Relaxed surfaces of In3Al5O12 (Ia-3d)

Miller indices refer to the conventional cell with roughly a = 12.0 Å. A slab's termination, or an adsorbate's site, needn't be the most stable one. Unless it was free, the lattice is the bulk crystal's, which may come from another functional.

A (210) slab (80 Al, 48 In and 192 O atoms), relaxed in r2SCAN with the first 130 atoms held:
320
Lattice="11.8337 0 0 0 26.4609 0 0 0 24.7265" pbc="T T F"
O 7.69 0.4 10.424
O 3.298 3.728 10.383
O 10.06 13.63 10.424
O 2.618 16.958 10.383
Al 0 7.938 10.506
In 5.917 7.938 10.506
O 1.185 9.233 10.463
In 0 21.169 10.506
Al 5.917 21.169 10.506
O 4.732 22.464 10.463
O 8.258 7.523 10.678
O 9.492 20.754 10.678
O 5.3 5.781 10.752
O 7.102 9.841 10.767
O 0.617 19.012 10.752
O 10.649 23.072 10.767
O 11.494 3.982 11.145
O 0.617 6.389 11.056
O 6.257 17.212 11.145
O 5.3 19.62 11.056
O 11.494 1.31 11.189
In 1.479 2.646 11.167
Al 4.438 2.646 11.167
In 7.396 2.646 11.167
Al 10.354 2.646 11.167
In 2.958 5.954 11.167
Al 8.875 5.954 11.167
Al 2.958 9.261 11.167
Al 8.875 9.261 11.167
In 2.958 12.569 11.167
Al 8.875 12.569 11.167
O 6.257 14.541 11.189
Al 1.479 15.877 11.167
In 4.438 15.877 11.167
Al 7.396 15.877 11.167
In 10.354 15.877 11.167
In 2.958 19.184 11.167
Al 8.875 19.184 11.167
Al 2.958 22.492 11.167
Al 8.875 22.492 11.167
In 2.958 25.799 11.167
Al 8.875 25.799 11.167
O 5.3 12.133 11.278
O 0.617 25.364 11.278
O 10.649 8.681 11.567
O 0.617 12.741 11.582
O 7.102 21.912 11.567
O 5.3 25.972 11.582
O 9.492 10.999 11.656
O 8.258 24.23 11.656
In 0 10.584 11.829
Al 5.917 10.584 11.829
Al 0 23.815 11.829
In 5.917 23.815 11.829
O 7.69 4.892 11.91
O 4.732 9.289 11.871
O 10.06 18.123 11.91
O 1.185 22.52 11.871
O 3.298 1.564 11.951
O 2.618 14.795 11.951
O 5.577 3.43 12.249
O 0.34 16.661 12.249
O 2.341 10.695 12.264
O 3.575 23.926 12.264
O 9.215 2.668 12.503
O 1.773 4.588 12.518
Al 0 5.292 12.49
Al 5.917 5.292 12.49
O 10.06 5.996 12.462
O 2.618 7.916 12.477
O 8.535 15.898 12.503
O 4.144 17.819 12.518
Al 0 18.523 12.49
Al 5.917 18.523 12.49
O 7.69 19.227 12.462
O 3.298 21.147 12.477
O 6.257 7.154 12.731
O 8.258 13.119 12.716
O 11.494 20.385 12.731
O 9.492 26.35 12.716
O 8.535 9.02 13.029
O 9.215 22.251 13.029
O 7.102 1.295 13.109
O 4.144 5.692 13.07
O 10.649 14.525 13.109
O 1.773 18.922 13.07
In 0 0 13.152
Al 5.917 0 13.152
Al 0 13.23 13.152
In 5.917 13.23 13.152
O 3.575 12.815 13.324
O 2.341 26.046 13.324
O 1.185 1.903 13.413
O 6.534 11.073 13.398
O 4.732 15.133 13.413
O 11.217 24.304 13.398
O 11.217 11.681 13.702
O 6.534 24.912 13.702
Al 2.958 1.323 13.813
Al 8.875 1.323 13.813
Al 2.958 4.631 13.813
In 8.875 4.631 13.813
O 0.34 6.602 13.835
Al 1.479 7.938 13.813
In 4.438 7.938 13.813
Al 7.396 7.938 13.813
In 10.354 7.938 13.813
O 0.34 9.274 13.791
Al 2.958 11.246 13.813
In 8.875 11.246 13.813
Al 2.958 14.553 13.813
Al 8.875 14.553 13.813
Al 2.958 17.861 13.813
In 8.875 17.861 13.813
O 5.577 19.833 13.835
In 1.479 21.169 13.813
Al 4.438 21.169 13.813
In 7.396 21.169 13.813
Al 10.354 21.169 13.813
O 5.577 22.505 13.791
Al 2.958 24.476 13.813
In 8.875 24.476 13.813
O 11.217 4.195 13.924
O 6.534 17.426 13.924
O 4.732 0.743 14.213
O 6.534 4.803 14.228
O 1.185 13.973 14.213
O 11.217 18.034 14.228
O 3.575 3.061 14.302
O 2.341 16.292 14.302
O 4.401 7.174 7.091
O 1.516 20.404 7.091
O 7.411 8.831 7.317
O 10.34 22.062 7.317
O 8.508 5.625 7.396
O 11.585 10.032 7.441
O 9.242 18.856 7.396
O 6.166 23.263 7.441
O 8.194 2.634 7.453
Al 5.795 8.07 7.531
O 9.557 15.864 7.453
Al 0.122 21.3 7.531
O 3.159 11.942 7.596
O 2.757 25.173 7.596
Al 0.355 8.467 7.7
O 2.016 8.473 7.675
O 3.901 21.703 7.675
Al 5.562 21.698 7.7
O 10.714 4.014 7.818
O 9.069 11.836 7.804
O 7.037 17.245 7.818
O 8.682 25.066 7.804
O 3.319 2.078 7.86
O 2.597 15.308 7.86
In 6.118 2.547 7.988
In 11.632 15.777 7.988
O 6.503 0.516 8.105
Al 11.602 2.609 8.148
O 11.248 13.747 8.105
Al 6.149 15.84 8.148
O 4.787 4.232 8.179
O 1.13 17.463 8.179
O 11.009 1.056 8.344
Al 3.122 7.212 8.25
O 6.741 14.286 8.344
Al 2.795 20.442 8.25
Al 2.933 0.45 8.364
In 8.74 0.755 8.372
Al 8.865 4.145 8.397
In 8.623 7.357 8.384
Al 10.295 10.78 8.449
Al 2.983 13.68 8.364
In 9.011 13.985 8.372
Al 8.886 17.376 8.397
In 9.127 20.588 8.384
Al 7.455 24.01 8.449
O 5.156 9.356 8.541
In 7.425 10.656 8.545
Al 4.346 10.902 8.495
O 5.746 11.881 8.503
O 0.76 22.586 8.541
In 10.326 23.887 8.545
Al 1.571 24.132 8.495
O 0.171 25.112 8.503
Al 3.031 3.755 8.553
O 2.334 5.588 8.641
In 1.497 10.955 8.612
Al 2.886 16.985 8.553
O 3.582 18.818 8.641
In 4.42 24.185 8.612
O 6.42 6.895 8.752
O 11.39 7.425 8.806
O 11.331 20.125 8.752
O 6.36 20.656 8.806
O 1.172 3.283 8.938
O 4.745 16.513 8.938
Al 5.884 5.247 9.133
Al 0.033 18.478 9.133
In 11.778 5.226 9.231
In 5.972 18.456 9.231
O 9.316 9.503 9.264
O 8.434 22.734 9.264
O 7.167 4.098 9.366
O 1.707 12.99 9.386
O 10.583 17.328 9.366
O 4.21 26.22 9.386
O 11.469 11.415 9.624
O 6.282 24.646 9.624
O 1.721 0.582 9.686
O 9.667 5.408 9.736
O 4.196 13.813 9.686
O 8.083 18.638 9.736
Al 5.973 0.073 9.824
O 9.236 2.656 9.849
Al 5.998 13.2 9.753
Al 11.778 13.303 9.824
O 8.514 15.887 9.849
Al 11.752 26.431 9.753
O 3.243 10.653 9.888
O 2.674 23.883 9.888
O 3.473 7.701 10.02
O 7.659 12.493 9.991
O 2.444 20.932 10.02
O 10.092 25.724 9.991
O 5.612 1.9 10.15
O 0.305 15.13 10.15
In 5.888 2.668 14.42
In 0.029 15.898 14.42
Al 0.062 2.674 14.535
O 4.209 10.115 14.498
Al 5.854 15.904 14.535
O 1.707 23.345 14.498
O 10.645 1.447 14.625
O 7.106 14.677 14.625
O 8.562 6.792 14.654
O 9.188 20.023 14.654
O 8.297 2.835 14.896
O 9.453 16.065 14.896
O 6.795 8.916 15.114
O 1.738 11.214 15.083
O 9.196 13.225 15.118
O 10.955 22.147 15.114
O 4.178 24.445 15.083
O 8.555 26.456 15.118
O 2.54 8.112 15.153
O 9.911 9.777 15.212
Al 11.76 10.612 15.24
Al 5.892 10.701 15.181
O 3.376 21.342 15.153
O 7.84 23.007 15.212
Al 5.99 23.842 15.24
Al 0.024 23.932 15.181
O 5.422 12.482 15.286
O 0.495 25.713 15.286
O 2.471 5.319 15.385
O 3.446 18.549 15.385
O 4.724 6.783 15.573
O 1.193 20.013 15.573
In 0.232 5.354 15.707
In 5.685 18.584 15.707
Al 5.759 5.349 15.81
Al 0.158 18.579 15.81
O 2.661 1.143 15.91
O 7.668 11.154 15.9
O 3.256 14.374 15.91
O 10.083 24.384 15.9
O 0.788 3.336 16.04
O 5.129 16.566 16.04
Al 8.38 9.557 16.112
Al 9.371 22.787 16.112
In 1.427 13.079 16.22
In 4.49 26.31 16.22
O 6.051 1.542 16.269
In 2.933 3.252 16.313
O 10.605 6.938 16.326
O 11.699 14.772 16.269
In 2.984 16.483 16.313
O 7.145 20.168 16.326
In 10.411 0.091 16.363
Al 7.373 0.394 16.379
Al 2.954 6.887 16.362
O 11.365 12.128 16.44
In 7.339 13.321 16.363
Al 10.377 13.624 16.379
Al 2.963 20.118 16.362
O 6.386 25.359 16.44
O 4.796 4.089 16.538
Al 8.678 6.537 16.516
O 1.121 17.319 16.538
Al 9.072 19.768 16.516
Al 8.684 3.047 16.572
In 3.141 9.977 16.599
Al 9.067 16.277 16.572
In 2.776 23.207 16.599
O 9.121 4.715 16.652
O 0.502 9.519 16.662
Al 4.444 13.13 16.658
O 8.63 17.945 16.652
O 5.415 22.75 16.662
Al 1.472 26.361 16.658
O 6.885 6.204 16.867
Al 0.091 7.918 16.938
O 5.31 10.103 16.854
O 10.866 19.435 16.867
Al 5.826 21.149 16.938
O 0.607 23.334 16.854
O 1.271 6.674 17.139
In 5.819 8.092 17.067
O 4.646 19.904 17.139
In 0.098 21.323 17.067
O 8.347 8.237 17.215
O 3.097 12.073 17.194
O 9.404 21.468 17.215
O 2.819 25.303 17.194
O 8.674 1.438 17.254
O 9.076 14.669 17.254
O 0.135 0.505 17.581
O 3.673 8.039 17.56
O 5.781 13.735 17.581
O 2.244 21.269 17.56

A (411) slab (80 Al, 48 In and 192 O atoms), relaxed in r2SCAN with the first 147 atoms held:
320
Lattice="16.7353 0 0 -8.3677 17.7505 0 0 0 27.7316" pbc="T T F"
O 3.17 8.658 11.326
Al 3.138 6.903 11.36
In 11.506 6.903 11.36
O 9.044 10.441 11.354
Al -7.322 15.778 11.36
In 1.046 15.778 11.36
O 9.862 0.236 11.486
O -3.366 8.381 11.522
O 0.196 10.894 11.514
O 5.874 15.45 11.604
Al 2.092 3.451 11.709
Al 10.46 3.451 11.709
In 2.092 12.327 11.709
In 10.46 12.327 11.709
O 5.874 9.204 11.813
O 1.494 6.667 11.931
O 0.196 13.759 11.903
O -3.366 16.272 11.895
In 3.138 0 12.057
Al 11.506 0 12.057
In 1.046 8.875 12.057
Al 9.414 8.875 12.057
O 9.044 14.212 12.063
O 3.17 15.995 12.091
O 13.228 5.707 12.194
O -2.69 11.023 12.162
O -0.818 17.03 12.163
O -1.014 2.601 12.322
Al 0 0.986 12.406
Al 8.368 0.986 12.406
O 1.69 1.87 12.358
O 4.38 6.16 12.354
Al -4.184 9.861 12.406
Al 4.184 9.861 12.406
O 15.045 0.102 12.454
O 3.988 13.563 12.458
O -7.354 17.122 12.489
O 9.185 2.693 12.649
O 11.057 8.7 12.65
O -4.86 14.016 12.618
O 5.197 3.728 12.721
O -0.677 5.51 12.748
Al 5.23 1.972 12.755
In 13.597 1.972 12.755
Al -1.046 10.848 12.755
In 7.322 10.848 12.755
O 11.734 3.45 12.917
O 8.172 5.964 12.909
O 6.873 13.056 12.881
O 2.494 10.519 12.999
In -2.092 7.396 13.103
In 6.276 7.396 13.103
Al -2.092 16.271 13.103
Al 6.276 16.271 13.103
O 2.494 4.273 13.207
O 6.873 1.736 13.325
O 8.172 8.828 13.298
O -5.001 11.342 13.29
Al -1.046 3.945 13.452
In 7.322 3.945 13.452
O -0.677 9.282 13.458
O 5.197 11.065 13.486
In -3.138 12.82 13.452
Al 5.23 12.82 13.452
O 11.875 0.776 13.589
O 11.057 6.092 13.557
O 9.185 12.099 13.558
O 3.988 1.229 13.749
O 1.014 15.42 13.717
Al 4.184 4.931 13.8
Al 12.551 4.931 13.8
O 1.69 12.922 13.848
Al 0 13.806 13.8
Al 8.368 13.806 13.8
O -1.69 14.69 13.753
O 4.38 8.632 13.852
O -1.014 12.191 13.884
O 14.046 3.769 14.044
O -3.507 9.086 14.012
O 7.55 15.513 14.043
O 9.044 0.58 14.143
In 1.046 5.917 14.149
Al 9.414 5.917 14.149
Al -5.23 14.792 14.149
In 3.138 14.792 14.149
O -5.197 16.547 14.115
O 0.196 1.033 14.303
O 1.494 8.125 14.276
O 5.001 16.27 14.311
O 5.874 5.588 14.394
In 2.092 2.465 14.498
In 10.46 2.465 14.498
Al 2.092 11.341 14.498
Al 10.46 11.341 14.498
O -2.494 17.093 14.602
O 0.196 3.898 14.692
O 13.369 6.411 14.684
O 9.862 14.556 14.72
Al 3.138 7.889 14.846
In 11.506 7.889 14.846
In -7.322 16.764 14.846
Al 1.046 16.764 14.846
O 9.044 4.351 14.853
O 3.17 6.134 14.88
O 14.046 1.161 14.951
O -0.818 7.168 14.952
O 4.86 13.596 14.983
O 10.058 9.759 15.147
O 7.354 10.49 15.111
O -3.988 14.049 15.143
Al 4.184 0 15.195
Al 12.551 0 15.195
O 3.988 3.702 15.247
O 6.677 7.991 15.243
Al 0 8.875 15.195
Al 8.368 8.875 15.195
O 9.381 7.261 15.279
O 11.875 4.155 15.407
O 0.818 10.582 15.438
O 2.69 16.589 15.439
In 7.322 0.986 15.544
Al 15.689 0.986 15.544
Al -3.138 9.861 15.544
In 5.23 9.861 15.544
O -3.17 11.617 15.51
O 7.691 13.4 15.538
O 6.873 3.195 15.67
O 3.366 11.34 15.706
O -0.196 13.853 15.698
O 2.494 0.658 15.788
Al -2.092 6.41 15.892
Al 6.276 6.41 15.892
In -2.092 15.285 15.892
In 6.276 15.285 15.892
O 10.861 12.162 15.997
O 11.734 1.48 16.079
O -1.494 9.625 16.115
O -0.196 16.717 16.087
Al 5.23 2.958 16.241
In 13.597 2.958 16.241
In -1.046 11.834 16.241
Al 7.322 11.834 16.241
O 7.691 17.171 16.247
O 5.197 1.203 16.275
O 9.185 2.238 16.347
O 2.69 13.981 16.346
O 3.507 8.665 16.378
O 7.976 7.605 7.062
In 6.17 9.868 7.176
O 11.171 5.881 7.54
O 2.71 7.499 7.623
O 0.755 14.555 7.792
O 5.536 6.016 7.876
Al 7.207 6.326 7.851
O -4.058 10.903 8.305
O 0.848 2.928 8.442
Al 4.206 7 8.38
O 4.705 11.098 8.393
Al 0 15.975 8.431
O -1.232 17.247 8.404
O 11.741 0.941 8.511
Al 12.344 6.864 8.465
Al 1.296 7.705 8.546
In 9.224 8.214 8.58
O 8.748 3.029 8.694
O 9.701 10.277 8.692
O -2.804 7.497 8.766
Al 3.237 17.002 8.758
In 10.232 4.648 8.863
Al 1.195 13.324 8.927
O 1.498 16.909 8.891
O 11.312 8.229 9.011
O 3.04 1.122 9.112
In 1.854 4.609 9.086
O 8.337 5.782 9.054
O 4.821 8.451 9.13
Al 11.405 10.064 9.103
O 1.639 11.597 9.093
O 14.448 1.278 9.248
Al 1.381 1.461 9.201
O 0.663 6.281 9.197
O 5.664 3.102 9.324
O 7.445 9.291 9.294
In 3.151 10.026 9.275
In 9.64 1.253 9.407
O 1.116 9.193 9.366
O -0.486 12.656 9.465
O 4.407 16.09 9.537
O -1.569 10.053 9.659
Al -0.01 10.855 9.685
Al 12.743 1.833 9.755
Al 4.268 2.144 9.773
Al 7.363 3.003 9.808
O 12.258 5.65 9.809
O 3.522 6.041 9.784
Al 8.37 10.937 9.772
Al 5.17 11.887 9.902
O 8.862 12.64 9.903
In -3.408 11.846 9.972
O 5.259 13.602 9.988
O -0.59 15.41 10.04
In -1.049 2.89 10.079
O -1.467 4.992 10.146
Al -2.177 8.441 10.09
O 11.021 2.71 10.176
Al 6.21 8.514 10.245
O -5.017 13.28 10.214
O 8.066 15.887 10.167
O 2.256 14.047 10.258
In 6.389 17.164 10.26
In -1.928 17.333 10.337
O 0.201 1.086 10.398
O 3.318 3.495 10.434
O 6.726 11.429 10.532
O 7.719 1.433 10.607
O 13.513 3.188 10.671
Al 13.616 4.943 10.668
Al -1.019 13.803 10.655
In 7.331 13.81 10.712
In 5.283 4.924 10.771
O 6.6 6.828 10.815
O 11.767 10.522 10.811
O -5.639 16.019 10.815
O 0.813 4.25 10.873
O 9.335 7.534 10.881
O 7.309 4.286 11.049
O 9.938 4.998 11.027
Al -0.113 5.935 11.002
Al 8.315 5.938 10.983
O 3.887 11.157 10.954
O -2.688 13.712 11.017
Al 4.258 14.776 10.959
O 12.744 0.705 11.118
O -0.841 7.644 11.104
Al -4.363 14.707 11.083
O 4.865 1.179 11.157
O -1.532 4.868 16.415
O 12.305 9.097 16.447
O -0.995 2.389 16.545
Al 8.433 4.022 16.488
Al 0.107 3.942 16.643
Al -4.228 12.795 16.577
Al 4.168 12.809 16.596
O -3.964 16.486 16.567
O 1.069 5.566 16.671
O 7.607 5.607 16.715
O 1.735 3.023 16.75
O 5.68 11.589 16.783
O 4.841 16.978 16.814
In 3.268 5.05 17.024
O 4.916 6.487 17
Al 1.054 13.771 17.021
Al 11.536 4.939 17.057
O 0.659 8.547 17.107
O 8.554 9.025 17.101
In 9.333 13.894 17.145
Al 10.383 1.268 17.169
O 11.398 6.714 17.197
O -2.615 13.587 17.18
In 10.312 10.38 17.269
Al 2.254 1.426 17.428
O -2.703 7.147 17.386
O 5.065 14.22 17.358
O -6.796 16.057 17.389
O 9.859 4.582 17.493
In 2.156 10.544 17.459
O 8.55 11.829 17.492
O 0.709 12.134 17.548
In 9.208 6.783 17.629
O -5.247 13.997 17.602
Al -5.081 15.746 17.731
In 3.236 15.695 17.656
O 4.679 3.68 17.752
Al 1.045 6.939 17.847
O 7.509 15.171 17.84
O 12.99 4.362 17.884
Al 4.111 7.946 17.89
Al 12.475 8.088 17.917
O 5.739 8.836 17.868
Al 0.044 16.677 17.923
Al 8.389 16.858 17.93
O 7.314 0.448 17.964
O -4.556 11.47 18.006
O 1.185 15.204 18.054
O 1.693 17.651 18.084
In 5.337 0 18.234
O 0.815 0.759 18.162
In -1.265 8.846 18.192
O 3.558 12.115 18.217
O 13.712 1.513 18.263
O 2.732 6.795 18.325
O -1.408 15.611 18.281
O -1.608 10.957 18.442
Al 5.448 17.491 18.443
O 3.571 1 18.495
In -1.883 5.328 18.481
Al 7.396 8.917 18.518
O -0.429 3.844 18.63
In 15.787 1.846 18.674
O -0.454 6.898 18.848
O 10.994 8.745 18.79
O 3.448 9.471 18.821
Al -2.694 14.466 18.76
Al 6.072 14.528 18.779
In 5.135 10.93 18.853
O -3.195 9.101 19.016
O 7.112 17.491 19.036
O -3.915 15.814 19.061
O 8.132 7.493 19.204
Al -3.222 11.062 19.211
O 4.89 15.947 19.202
Al 8.175 11.991 19.315
O 7.097 10.449 19.407
O 6.625 12.998 19.441
O 9.42 13.44 19.357
In -5.364 12.854 19.582
O -3.256 13.061 19.717
O 9.628 10.921 19.775
Al 10.981 9.944 20.021
O -4.461 10.908 20.58
